Relaxed structures: F-43m BeS(110) on P63/mmc Na3As(0001)

5 cells of BeS(110) on 4 of Na3As(0001), with [001] along [11-20]; the film is strained by +3.0% and +0.9% in the plane and −0.9% along its normal. The learned potential PET-MAD placed the film on the substrate, for up to three pairs of terminations. DFT then relaxed up to 6 Å on each side of the interface, with the rest of the substrate held and the rest of the film rigid, and the same atoms of each slab alone.

The interface (20 As, 55 Be, 60 Na and 55 S atoms), relaxed in r2SCAN+rVV10:
190
Lattice="5.0107 0 0 0 17.3576 0 0 0 53.76" pbc="T T F"
Na 0.002 2.894 6.664
Na 2.507 7.234 6.664
Na 0.002 11.573 6.664
Na 2.507 15.913 6.664
As 2.506 1.444 8.093
As 0 5.784 8.093
As 2.506 10.123 8.093
As 0 14.462 8.093
Na 0.001 -0.002 8.174
Na 2.507 4.338 8.174
Na 0.001 8.677 8.174
Na 2.507 13.017 8.174
Na 5.005 2.888 9.661
Na 2.5 7.228 9.661
Na 5.005 11.567 9.661
Na 2.5 15.906 9.661
Na 2.493 1.445 11.078
Na 4.998 5.784 11.078
Na 2.493 10.124 11.078
Na 4.998 14.463 11.078
Na 0 0 12.598
As 0 2.893 12.598
Na 2.505 4.339 12.598
As 2.505 7.232 12.598
Na 0 8.679 12.598
As 0 11.572 12.598
Na 2.505 13.018 12.598
As 2.505 15.911 12.598
Na 2.505 1.446 14.107
Na 0 5.786 14.107
Na 2.505 10.125 14.107
Na 0 14.465 14.107
Na 0 2.893 15.552
Na 2.505 7.232 15.552
Na 0 11.572 15.552
Na 2.505 15.911 15.552
Na 0 0 17.062
As 2.505 1.446 17.062
Na 2.505 4.339 17.062
As 0 5.786 17.062
Na 0 8.679 17.062
As 2.505 10.125 17.062
Na 2.505 13.018 17.062
As 0 14.465 17.062
Na 0 2.893 18.572
Na 2.505 7.232 18.572
Na 0 11.572 18.572
Na 2.505 15.911 18.572
Na 2.505 1.446 20.016
Na 0 5.786 20.016
Na 2.505 10.125 20.016
Na 0 14.465 20.016
Na 0 0 21.526
As 0 2.893 21.526
Na 2.505 4.339 21.526
As 2.505 7.232 21.526
Na 0 8.679 21.526
As 0 11.572 21.526
Na 2.505 13.018 21.526
As 2.505 15.911 21.526
Na 2.513 1.462 23.04
Na 2.509 10.116 23.047
Na 5.004 5.8 23.076
Na 0.019 14.399 23.051
Na 2.545 15.906 24.416
Na 5.003 2.907 24.511
Na 2.499 7.255 24.514
Na 0.005 11.469 24.523
Na 2.577 12.981 25.919
Na 0.032 17.318 25.92
As 2.569 1.39 25.999
As 2.49 10.111 26.031
As 0.029 14.43 26.019
Na 2.543 4.295 26.068
As 4.997 5.759 26.071
Na 4.955 8.681 26.188
Na 2.465 15.859 27.323
Na 2.308 7.117 27.503
Na 0.242 2.71 27.565
Na 0.29 11.742 27.574
S 2.104 1.855 30.032
S 2.136 5.305 30.033
S 2.131 8.729 30.023
S 2.133 12.24 29.989
S 2.142 15.73 30.058
Be 3.091 10.482 30.393
Be 3.117 13.978 30.418
Be 3.086 0.126 30.464
Be 3.068 3.576 30.504
Be 3.101 7.018 30.529
Be 0.904 1.838 31.749
Be 0.903 5.299 31.732
Be 0.906 8.759 31.727
S 4.666 10.5 31.732
Be 0.909 12.238 31.712
Be 0.883 15.717 31.734
S 4.665 0.104 31.767
S 4.668 3.567 31.776
S 4.682 7.029 31.796
S 4.67 13.972 31.755
Be 3.391 0.091 33.49
S 2.148 1.828 33.482
Be 3.392 3.565 33.495
S 2.148 5.297 33.477
Be 3.392 7.035 33.498
S 2.149 8.774 33.472
Be 3.4 10.505 33.473
S 2.147 12.237 33.461
Be 3.393 13.973 33.48
S 2.143 15.711 33.47
S 4.66 0.092 35.175
Be 0.894 1.827 35.175
S 4.66 3.563 35.175
Be 0.894 5.298 35.175
S 4.66 7.035 35.175
Be 0.894 8.77 35.175
S 4.66 10.506 35.175
Be 0.894 12.241 35.175
S 4.66 13.978 35.175
Be 0.894 15.713 35.175
Be 3.399 0.091 36.88
S 2.155 1.827 36.88
Be 3.399 3.562 36.88
S 2.155 5.299 36.88
Be 3.399 7.034 36.88
S 2.155 8.77 36.88
Be 3.399 10.506 36.88
S 2.155 12.242 36.88
Be 3.399 13.977 36.88
S 2.155 15.713 36.88
S 4.66 0.092 38.586
Be 0.894 1.827 38.585
S 4.66 3.563 38.586
Be 0.894 5.298 38.585
S 4.66 7.035 38.586
Be 0.894 8.77 38.585
S 4.66 10.506 38.586
Be 0.894 12.241 38.585
S 4.66 13.978 38.586
Be 0.894 15.713 38.585
Be 3.399 0.091 40.29
S 2.155 1.827 40.29
Be 3.399 3.562 40.29
S 2.155 5.299 40.29
Be 3.399 7.034 40.29
S 2.155 8.77 40.29
Be 3.399 10.506 40.29
S 2.155 12.242 40.29
Be 3.399 13.977 40.29
S 2.155 15.713 40.29
S 4.66 0.092 41.995
Be 0.894 1.827 41.995
S 4.66 3.563 41.995
Be 0.894 5.298 41.995
S 4.66 7.035 41.995
Be 0.894 8.77 41.995
S 4.66 10.506 41.995
Be 0.894 12.241 41.995
S 4.66 13.978 41.995
Be 0.894 15.713 41.995
Be 3.394 0.09 43.673
S 2.148 1.826 43.699
Be 3.394 3.562 43.673
S 2.148 5.298 43.699
Be 3.394 7.033 43.673
S 2.148 8.769 43.699
Be 3.394 10.505 43.673
S 2.148 12.241 43.699
Be 3.394 13.976 43.673
S 2.148 15.712 43.699
S 4.662 0.09 45.392
Be 0.89 1.826 45.435
S 4.662 3.562 45.392
Be 0.89 5.297 45.435
S 4.662 7.033 45.392
Be 0.89 8.769 45.435
S 4.662 10.505 45.392
Be 0.89 12.24 45.435
S 4.662 13.976 45.392
Be 0.89 15.712 45.435
Be 3.052 0.089 46.667
Be 3.052 3.56 46.667
Be 3.052 7.032 46.667
Be 3.052 10.503 46.667
Be 3.052 13.975 46.667
S 2.109 1.824 47.145
S 2.109 5.295 47.145
S 2.109 8.767 47.145
S 2.109 12.238 47.145
S 2.109 15.71 47.145

The strained slab of F-43m BeS(110) alone (55 Be and 55 S atoms), relaxed in r2SCAN+rVV10:
110
Lattice="5.0107 0 0 0 17.3576 0 0 0 30.24" pbc="T T F"
S 2.127 1.819 6.553
S 2.128 5.29 6.553
S 2.128 8.763 6.553
S 2.127 12.234 6.553
S 2.128 15.706 6.552
Be 3.078 0.084 7.01
Be 3.079 3.555 7.01
Be 3.078 7.027 7.01
Be 3.078 10.499 7.01
Be 3.078 13.97 7.01
S 4.67 0.084 8.303
Be 0.899 1.82 8.253
S 4.67 3.556 8.303
Be 0.899 5.292 8.253
S 4.67 7.027 8.304
Be 0.899 8.762 8.253
S 4.67 10.498 8.303
Be 0.899 12.234 8.253
S 4.67 13.97 8.303
Be 0.9 15.706 8.253
Be 3.402 0.084 10.027
S 2.15 1.82 10.007
Be 3.402 3.555 10.027
S 2.151 5.291 10.008
Be 3.401 7.027 10.027
S 2.151 8.763 10.008
Be 3.402 10.499 10.027
S 2.15 12.235 10.007
Be 3.402 13.97 10.027
S 2.151 15.706 10.007
S 4.667 0.085 11.711
Be 0.9 1.82 11.711
S 4.667 3.556 11.711
Be 0.9 5.292 11.711
S 4.667 7.028 11.711
Be 0.9 8.763 11.711
S 4.667 10.499 11.711
Be 0.9 12.235 11.711
S 4.667 13.971 11.711
Be 0.9 15.706 11.711
Be 3.406 0.084 13.416
S 2.161 1.821 13.416
Be 3.406 3.556 13.416
S 2.161 5.292 13.416
Be 3.406 7.027 13.416
S 2.161 8.764 13.416
Be 3.406 10.499 13.416
S 2.161 12.235 13.416
Be 3.406 13.97 13.416
S 2.161 15.707 13.416
S 4.667 0.085 15.121
Be 0.9 1.82 15.121
S 4.667 3.556 15.121
Be 0.9 5.292 15.121
S 4.667 7.028 15.121
Be 0.9 8.763 15.121
S 4.667 10.499 15.121
Be 0.9 12.235 15.121
S 4.667 13.971 15.121
Be 0.9 15.706 15.121
Be 3.406 0.084 16.826
S 2.161 1.821 16.826
Be 3.406 3.556 16.826
S 2.161 5.292 16.826
Be 3.406 7.027 16.826
S 2.161 8.764 16.826
Be 3.406 10.499 16.826
S 2.161 12.235 16.826
Be 3.406 13.97 16.826
S 2.161 15.707 16.826
S 4.667 0.085 18.531
Be 0.9 1.82 18.53
S 4.667 3.556 18.531
Be 0.9 5.292 18.53
S 4.667 7.028 18.531
Be 0.9 8.763 18.53
S 4.667 10.499 18.531
Be 0.9 12.235 18.53
S 4.667 13.971 18.531
Be 0.9 15.706 18.53
Be 3.4 0.084 20.208
S 2.154 1.819 20.234
Be 3.4 3.555 20.208
S 2.154 5.291 20.234
Be 3.4 7.027 20.208
S 2.154 8.762 20.234
Be 3.4 10.498 20.208
S 2.154 12.234 20.234
Be 3.4 13.97 20.208
S 2.154 15.705 20.234
S 4.669 0.084 21.928
S 4.669 3.555 21.928
S 4.669 7.027 21.928
S 4.669 10.498 21.928
S 4.669 13.97 21.928
Be 0.896 1.819 21.97
Be 0.896 5.291 21.97
Be 0.896 8.762 21.97
Be 0.896 12.234 21.97
Be 0.896 15.705 21.97
Be 3.059 0.082 23.203
Be 3.059 3.553 23.203
Be 3.059 7.025 23.203
Be 3.059 10.496 23.203
Be 3.059 13.968 23.203
S 2.116 1.817 23.68
S 2.116 5.288 23.68
S 2.116 8.76 23.68
S 2.116 12.232 23.68
S 2.116 15.703 23.68
